Relaxed structures from a DFT study of randomly placed Ge atoms on Si sites in WSi2 (I4/mmm); 5.8 per 100 lattice sites, or 9% of the Si sites

They can include metastable forms, forms that only their symmetry keeps from distorting, and reference structures, such as a clean host or a free molecule. Many lattices were held, and may come from another functional. Learned potentials proposed many of the starting structures, and made any amorphous part.

A periodic cell (11 Ge, 115 Si and 63 W atoms), relaxed in PBEsol with the lattice free:
189
Lattice="-11.2411 4.8173 3.9206 6.4244 9.6361 7.8418 1.606 8.0319 -11.7649" pbc="T T T"
Si 1.611 8.031 -9.15
Si 1.609 11.246 -9.142
W 0.006 6.427 -7.853
W 0.003 9.641 -7.853
W -3.215 9.641 -7.845
W 3.207 9.639 -7.846
W 3.213 12.85 -7.84
Si -1.588 8.02 -6.563
Si 1.592 8.055 -6.561
Si -8.03 11.246 -6.552
Si -4.855 11.244 -6.572
Si -1.569 11.244 -6.57
Si 1.61 11.248 -6.547
Si -3.208 6.425 -5.236
Si 0.005 6.43 -5.229
Si -6.435 9.637 -5.225
Ge -3.213 9.643 -5.233
Si 0.003 9.642 -5.218
Si 3.213 9.642 -5.215
Si -6.431 12.856 -5.22
Ge -3.21 12.854 -5.233
Si 0.007 12.855 -5.214
Si 3.215 12.855 -5.217
Si -6.423 16.068 -5.219
Si -3.212 16.066 -5.221
Si 0.001 16.062 -5.218
Si 3.212 16.065 -5.218
Si 6.428 16.06 -5.22
W -1.593 8.042 -3.957
W -1.591 4.806 -3.929
W 1.601 4.802 -3.911
W -4.845 8.027 -3.922
W 1.611 8.06 -3.92
W -8.034 11.246 -3.949
W 4.808 11.236 -3.913
W -4.845 11.255 -3.903
W -1.582 11.252 -3.897
W 1.611 11.252 -3.927
W -4.829 14.474 -3.913
W -1.593 14.468 -3.915
W 1.607 14.459 -3.924
W 4.81 14.47 -3.916
W 1.59 17.653 -3.932
Si -9.668 9.634 -2.653
Si -6.394 9.639 -2.651
Si 0.004 3.204 -2.625
Ge -3.228 6.404 -2.62
Ge 0.023 6.413 -2.61
Si 3.219 9.641 -2.624
Si -3.234 9.664 -2.621
Si 0.024 9.661 -2.636
Si -6.409 12.875 -2.634
Si -3.211 12.854 -2.606
Si 0.004 12.857 -2.623
Si 3.217 12.855 -2.632
Si -6.443 16.048 -2.637
Si -3.193 16.044 -2.64
Si 0 16.06 -2.627
Si 3.212 16.063 -2.63
Si 6.43 16.059 -2.634
Ge 3.21 19.27 -2.614
Si -4.84 4.791 -1.282
Si -1.6 4.781 -1.269
Si 1.627 4.796 -1.28
Ge -8.026 8.026 -1.314
Si -4.837 8.045 -1.276
Ge -1.609 8.062 -1.292
Si 1.629 8.052 -1.279
Ge -8.027 11.244 -1.311
Si -1.603 11.249 -1.291
Si 4.816 11.243 -1.302
Si -4.822 11.253 -1.286
Si 1.614 11.251 -1.314
Si -4.816 14.462 -1.292
Si -1.606 14.455 -1.298
Si 1.609 14.454 -1.303
Si 4.818 14.457 -1.307
Si 1.587 17.65 -1.29
Ge -4.816 17.669 -1.316
Si -1.609 17.666 -1.301
Si 4.836 17.652 -1.295
Si -1.604 20.881 -1.3
W -3.2 3.219 -0.008
W 0.005 3.207 0.005
W -6.416 6.409 0.01
W -3.222 6.413 0.036
W 0.013 6.412 0.04
W 3.213 6.424 0.003
W -6.404 9.638 0.027
W 0.002 9.638 0.002
W 3.23 9.628 -0.004
W -3.226 9.652 0.017
W -6.412 12.864 0.011
W -3.213 12.852 0.004
W -0.012 12.863 -0.009
W 3.225 12.862 -0.038
W -3.202 16.05 0.008
W -0.007 16.061 -0.005
W 3.211 16.064 -0.005
W -3.199 19.284 0.004
W -0.003 19.272 -0.008
Si -1.603 1.603 1.292
Si -8.034 4.818 1.294
Si -4.818 4.814 1.298
Si -1.6 4.822 1.303
Si 1.609 4.818 1.304
Si -8.025 8.024 1.312
Si -4.815 8.026 1.305
Si -1.608 8.024 1.319
Si 1.608 8.028 1.3
Si -8.026 11.244 1.314
Si -4.819 11.248 1.304
Si -1.609 11.243 1.296
Ge 1.594 11.231 1.304
Si 4.841 11.222 1.282
Si -4.816 14.458 1.298
Si -1.611 14.454 1.296
Si 1.586 14.471 1.278
Si 4.841 14.472 1.278
Si -4.816 17.668 1.308
Si -1.608 17.666 1.289
Si 1.587 17.651 1.283
Si -6.442 3.229 2.629
Si -3.196 3.231 2.63
Si -9.637 6.422 2.623
Si -6.421 6.421 2.622
Si -3.214 6.421 2.628
Si 0.005 6.425 2.63
Si 3.215 6.421 2.622
Si -6.418 9.635 2.627
Si -3.215 9.637 2.627
Si -0.02 9.618 2.638
Si 3.233 9.615 2.64
Si -6.419 12.847 2.623
Si -3.213 12.845 2.624
Si 6.427 12.841 2.628
Si -0.026 12.861 2.635
Ge 3.231 12.859 2.614
Si -3.21 16.059 2.619
Si -0.011 16.06 2.622
Si -3.204 19.273 2.612
W -11.239 4.818 3.92
W -8.034 4.823 3.921
W -4.82 4.816 3.899
W -1.6 4.822 3.926
W -8.029 8.027 3.924
W -4.817 8.027 3.926
W -1.607 8.031 3.926
W 1.605 8.03 3.919
W -4.816 11.242 3.924
W -1.611 11.24 3.92
W 4.831 11.223 3.931
W -4.815 14.448 3.918
W 1.577 14.445 3.912
W -1.615 14.454 3.923
W -4.817 17.663 3.918
W -1.61 17.665 3.893
W 1.593 11.226 3.955
Si -9.635 6.424 5.218
Si -6.44 6.443 5.207
Si -3.193 6.442 5.208
Si 0.004 6.427 5.221
Si 3.195 6.443 5.205
Si -6.421 9.635 5.215
Si -3.212 9.635 5.219
Si -0.002 9.633 5.222
Si 3.213 9.634 5.22
Si -6.418 12.842 5.216
Si -3.213 12.844 5.217
Si -0.006 12.839 5.217
Si 3.211 12.839 5.231
Si -3.231 16.039 5.204
Si 0.012 16.037 5.205
Si -4.817 11.237 6.542
Si -1.608 11.238 6.544
Si 1.604 11.235 6.533
Si 4.823 11.236 6.545
Si -4.815 14.444 6.548
Si -1.609 14.451 6.544
W -6.423 9.638 7.816
W -3.214 9.636 7.842
W 3.226 9.623 7.831
W -6.42 12.84 7.844
W -3.211 12.845 7.839
W -0.02 12.853 7.833
W -3.221 16.042 7.852
Si -1.608 11.237 9.135
Si -4.796 11.257 9.125
Si -4.815 14.447 9.142

A periodic cell (11 Ge, 115 Si and 63 W atoms), relaxed in PBEsol with the lattice free:
189
Lattice="-11.2425 4.8187 3.9188 6.4245 9.6339 7.843 -1.6094 8.0314 -11.7657" pbc="T T T"
Si -1.607 8.028 -9.139
Si -1.605 11.237 -9.142
Si -8.017 11.261 -9.135
W -0.008 9.634 -7.87
W -6.439 9.624 -7.83
W -3.203 9.621 -7.833
W -0.005 12.843 -7.842
W -3.207 12.853 -7.835
Si -1.627 8.009 -6.554
Si -8.036 11.238 -6.572
Si -11.263 11.257 -6.558
Si -1.627 11.257 -6.558
Si -4.819 8.026 -6.543
Si -4.802 11.216 -6.539
Si -3.215 6.422 -5.218
Si -0.003 6.425 -5.216
Ge -9.641 9.632 -5.229
Si -6.426 9.63 -5.212
Si -3.211 9.629 -5.211
Ge -0.003 9.637 -5.237
Si -9.645 12.847 -5.217
Ge -6.427 12.85 -5.229
Si -3.213 12.845 -5.209
Si -0.001 12.845 -5.215
Si -3.233 16.04 -5.203
Si 0.002 16.018 -5.189
Si 3.229 16.039 -5.208
Si -9.647 16.058 -5.219
W -1.606 4.821 -3.924
W -8.023 8.014 -3.911
W -4.819 8.026 -3.923
W -1.621 8.017 -3.912
W -8.032 11.239 -3.903
W -4.809 11.228 -3.911
W -11.26 11.253 -3.911
W -1.62 11.254 -3.912
W 1.616 11.256 -3.912
W -4.801 14.449 -3.895
W -1.608 14.449 -3.916
W -8.059 14.454 -3.9
W 1.61 14.45 -3.917
W -8.04 17.677 -3.912
W -1.596 17.65 -3.905
W 1.607 17.667 -3.893
Si 0.004 3.219 -2.627
Si -6.424 6.424 -2.626
Si -3.212 6.424 -2.628
Si -0.002 6.425 -2.628
Si -9.639 9.633 -2.607
Si -6.425 9.633 -2.629
Si -3.211 9.633 -2.624
Si -0.003 9.639 -2.616
Si -9.623 12.826 -2.637
Si -6.426 12.846 -2.604
Si -3.215 12.845 -2.619
Si 0 12.845 -2.624
Si 3.214 12.845 -2.621
Si -9.622 16.079 -2.637
Si -6.428 16.053 -2.611
Si -3.211 16.059 -2.621
Si 0.004 16.055 -2.618
Si 3.209 16.057 -2.62
Si -0.019 19.248 -2.634
Ge -3.213 19.274 -2.61
Si -4.816 4.821 -1.308
Si -1.606 4.817 -1.307
Si -11.243 8.034 -1.301
Si -8.03 8.033 -1.303
Si -4.821 8.032 -1.306
Si -1.606 8.032 -1.304
Si 1.602 8.037 -1.317
Si -8.027 11.237 -1.299
Si -4.821 11.239 -1.3
Si -1.609 11.245 -1.303
Si 1.604 11.244 -1.301
Si 1.607 14.448 -1.298
Si -8.037 14.452 -1.295
Si -4.82 14.454 -1.296
Si -1.607 14.452 -1.298
Si -4.838 17.646 -1.29
Si -1.594 17.642 -1.281
Si -8.03 17.666 -1.295
Si 1.606 17.66 -1.291
Si -4.84 20.891 -1.293
W -3.207 3.217 -0.026
W -0.001 3.215 0.002
W -9.639 6.427 -0.004
W -6.43 6.428 -0.006
W -3.214 6.419 -0.01
W -0.013 6.414 -0.014
W -9.639 9.636 0.001
W -6.426 9.636 -0.029
W -3.215 9.637 -0.001
W -0.014 9.65 -0.038
W 3.223 9.651 -0.011
W -9.63 12.838 0.003
W -6.425 12.849 0.002
W -3.215 12.856 -0.004
W -0.003 12.853 -0.002
W 3.214 12.854 -0.004
W -6.429 16.056 0
W -3.215 16.058 0.002
W 0.003 16.05 0.002
W 3.208 16.053 -0.002
W -6.425 19.268 0.001
W -3.221 19.268 -0.001
Si -1.589 1.587 1.288
Si -8.035 4.823 1.292
Si -4.835 4.841 1.275
Si -1.587 4.834 1.28
Si 1.607 4.819 1.295
Si -8.051 8.014 1.279
Si -4.8 8.013 1.275
Si -1.625 8.013 1.277
Ge 1.62 8.017 1.301
Si -8.046 11.259 1.281
Si -4.801 11.264 1.281
Si -1.63 11.27 1.278
Si 1.625 11.268 1.278
Si -8.032 14.455 1.293
Si -4.822 14.455 1.296
Si -1.607 14.455 1.296
Si 1.608 14.452 1.296
Si 4.818 14.452 1.297
Si -4.836 17.644 1.286
Si -1.592 17.642 1.291
Ge -3.213 3.21 2.605
Si -9.642 6.424 2.62
Si -6.427 6.428 2.617
Si -3.217 6.42 2.617
Si -0.016 6.406 2.638
Si 3.231 6.405 2.64
Si -9.638 9.64 2.622
Ge -6.42 9.634 2.597
Si -3.216 9.638 2.621
Ge -0.018 9.661 2.603
Si 3.233 9.658 2.622
Si -6.426 12.851 2.624
Si -3.217 12.861 2.625
Si -0.001 12.857 2.62
Si 3.218 12.856 2.621
Si -6.427 16.06 2.623
Si -3.215 16.059 2.627
Si 0.002 16.056 2.627
Si -6.425 19.27 2.625
W -8.037 4.812 3.916
W -4.829 4.832 3.905
W -8.048 8.019 3.927
W -4.811 8.017 3.902
W -1.627 8.009 3.916
W 1.617 7.992 3.939
W -8.031 11.241 3.913
W -4.81 11.256 3.929
W -1.631 11.275 3.918
W 1.619 11.281 3.907
W 4.834 11.257 3.913
W -4.821 14.458 3.918
W -1.608 14.459 3.919
W 1.606 14.46 3.918
W -4.832 17.654 3.931
Si -9.64 6.423 5.215
Si -6.465 6.424 5.192
Si -3.177 6.417 5.194
Si 0.003 6.421 5.223
Si 3.216 6.42 5.223
Ge 0.005 9.637 5.248
Ge 3.212 9.636 5.237
Si -6.44 9.653 5.216
Si -3.195 9.655 5.199
Si -6.423 12.849 5.213
Si -3.22 12.863 5.217
Si -0.001 12.857 5.21
Si 3.218 12.855 5.21
Si -6.422 16.065 5.215
Si -3.214 16.061 5.217
Ge -4.819 8.024 6.528
Si -4.813 11.244 6.543
Si -1.627 11.268 6.541
Si -4.822 14.458 6.54
Si -1.609 14.458 6.542
Si 1.61 11.283 6.567
Si 4.836 11.263 6.554
W -3.212 9.634 7.84
W 6.42 9.633 7.839
W -6.411 12.84 7.83
W -3.226 12.867 7.833
W 0.009 12.864 7.832
Si -4.814 11.238 9.133
Si -4.822 14.459 9.131

A periodic cell (11 Ge, 115 Si and 63 W atoms), relaxed in PBEsol with the lattice free:
189
Lattice="-4.819 -4.8208 11.7693 -9.6307 9.6341 -0.0001 -6.4249 -9.6385 -7.8448" pbc="T T T"
Si -8.04 -8.038 -6.54
Si -11.243 -4.822 -6.545
Si -14.441 -1.607 -6.548
Si -9.643 -6.431 -5.219
Si -6.435 -6.429 -5.211
Si -12.844 -3.215 -5.222
Si -9.638 -3.215 -5.215
Si -16.063 -0.013 -5.221
Si -12.843 -0.008 -5.217
W -8.038 -8.033 -3.923
W -14.449 -4.823 -3.921
W -11.242 -4.824 -3.925
W -8.049 -4.833 -3.909
W -4.823 -4.821 -3.897
W -14.447 -1.61 -3.943
W -11.24 -1.611 -3.918
W -8.046 -1.594 -3.908
W -14.471 1.58 -3.909
W -11.22 1.59 -3.911
Si -9.639 -9.639 -2.628
Si -12.847 -6.429 -2.626
Si -9.64 -6.427 -2.624
Si -6.431 -6.426 -2.621
Si -16.071 -3.235 -2.633
Si -12.824 -3.235 -2.636
Si -9.636 -3.215 -2.622
Si -6.433 -3.214 -2.605
Si -3.231 -3.194 -2.636
Si -16.081 0.01 -2.635
Si -12.823 0.014 -2.632
Si -9.631 -0.004 -2.617
Si -6.425 -0.001 -2.625
Si -12.861 3.188 -2.617
Si -9.608 3.192 -2.632
Si -11.243 -8.034 -1.319
Si -8.037 -8.03 -1.301
Si -14.45 -4.823 -1.301
Si -11.239 -4.823 -1.297
Si -8.034 -4.819 -1.298
Si -4.819 -4.82 -1.296
Si -17.667 -1.616 -1.307
Ge -14.448 -1.61 -1.314
Si -11.237 -1.611 -1.293
Si -8.033 -1.607 -1.296
Si -4.843 -1.62 -1.284
Si -1.591 -1.629 -1.282
Si -14.454 1.599 -1.297
Si -11.233 1.604 -1.292
Si -8.022 1.599 -1.296
Si -4.84 1.621 -1.286
Ge -11.235 4.815 -1.322
Si -8.019 4.816 -1.294
W -9.629 -9.651 -0.038
W -12.863 -6.414 -0.015
W -9.627 -6.413 -0.01
W -6.427 -6.421 0.001
W -16.062 -3.233 0.008
W -12.833 -3.229 0.01
W -9.635 -3.215 0.002
W -6.434 -3.21 0.004
W -3.239 -3.186 0.004
W -16.069 0.007 0.005
W -12.83 0.004 0.013
W -9.628 -0.008 0.002
W -6.426 -0.002 0.002
W -3.217 0.003 0.028
W -0.017 -0.012 0.007
W -12.867 3.185 -0.021
W -9.603 3.184 0.006
W -6.422 3.211 0.003
W -3.221 3.207 -0.001
W -9.599 6.446 0.002
Si -11.279 -11.244 1.267
Si -14.456 -8.036 1.295
Ge -11.26 -8.016 1.298
Si -8.015 -8.008 1.285
Si -17.64 -4.844 1.29
Si -14.451 -4.822 1.294
Si -11.239 -4.821 1.296
Si -8.029 -4.815 1.298
Si -4.838 -4.8 1.285
Si -17.623 -1.618 1.266
Si -14.443 -1.615 1.314
Si -11.237 -1.612 1.299
Si -8.03 -1.609 1.301
Si -4.824 -1.599 1.303
Si -1.612 -1.606 1.302
Si -14.468 1.582 1.285
Si -11.214 1.584 1.288
Si -8.021 1.598 1.301
Si -4.82 1.601 1.303
Ge -11.215 4.834 1.321
Si -8.02 4.815 1.299
Si -12.872 -9.655 2.639
Ge -9.62 -9.657 2.614
Si -16.054 -6.433 2.627
Si -12.868 -6.409 2.633
Si -9.621 -6.406 2.635
Si -6.42 -6.42 2.628
Ge -19.269 -3.221 2.606
Si -16.052 -3.223 2.625
Si -12.84 -3.219 2.622
Si -9.635 -3.213 2.625
Si -6.426 -3.207 2.629
Si -3.235 -3.192 2.641
Si -16.054 -0.007 2.612
Si -12.839 -0.005 2.628
Si -9.629 -0.009 2.629
Si -6.425 -0.003 2.628
Si -3.216 -0.001 2.629
Ge -12.856 3.194 2.618
Si -9.607 3.187 2.642
Si -6.421 3.209 2.626
Si -9.604 6.446 2.637
W -17.657 -8.039 3.925
W -14.457 -8.036 3.926
W -11.263 -8.018 3.93
W -8.035 -8.004 3.924
W -17.648 -4.839 3.937
W -14.452 -4.825 3.923
W -11.243 -4.82 3.923
W -8.028 -4.811 3.923
W -4.831 -4.804 3.933
W -17.644 -1.632 3.909
W -14.432 -1.628 3.914
W -11.236 -1.612 3.924
W -8.029 -1.608 3.924
W -4.824 -1.602 3.925
W -1.607 -1.609 3.922
W -14.446 1.603 3.923
W -11.221 1.589 3.936
W -8.023 1.599 3.926
W -4.822 1.606 3.922
W -11.27 -11.245 3.951
W -11.226 4.824 3.958
Si -12.874 -9.657 5.217
Si -9.64 -9.637 5.215
Si -16.056 -6.433 5.227
Si -12.867 -6.41 5.215
Si -9.625 -6.405 5.21
Si -6.419 -6.422 5.221
Si -19.292 -3.245 5.227
Si -16.033 -3.239 5.212
Si -12.84 -3.218 5.22
Si -9.636 -3.212 5.22
Si -6.423 -3.207 5.224
Si -3.212 -3.215 5.221
Ge -16.037 0.01 5.229
Si -12.838 -0.005 5.219
Si -9.63 -0.007 5.224
Si -6.426 -0.004 5.223
Si -12.835 3.212 5.239
Si -9.63 3.208 5.225
Ge -11.253 -8.032 6.54
Si -11.243 -4.82 6.549
Si -8.03 -4.818 6.533
Si -4.817 -4.817 6.544
Ge -17.675 -1.632 6.546
Si -11.239 -1.609 6.546
Si -8.034 -1.611 6.546
Si -4.815 -1.607 6.538
Si -11.232 1.599 6.548
Si -8.03 1.603 6.545
Si -11.236 4.815 6.55
Si -8.048 -8.014 6.563
Si -14.451 -4.825 6.555
Si -14.428 -1.627 6.561
Si -14.426 1.618 6.558
W -9.644 -6.419 7.848
W -6.413 -6.438 7.835
W -12.841 -3.22 7.847
W -9.649 -3.202 7.836
W -6.417 -3.206 7.836
W -3.215 -3.216 7.82
W -12.839 -0.004 7.847
W -9.636 -0.003 7.848
W -6.442 -0.012 7.833
W -9.629 3.205 7.845
W -16.039 0.006 7.855
W -12.835 3.212 7.85
Si -4.836 -4.84 9.129
Si -11.24 -1.607 9.143
Si -8.037 -1.611 9.139
Si -14.424 1.617 9.135
Si -11.233 1.601 9.146
Ge -8.031 -4.818 9.165
Si -6.413 -3.2 10.489
Si -9.636 -0.004 10.471
Si -12.834 3.211 10.475
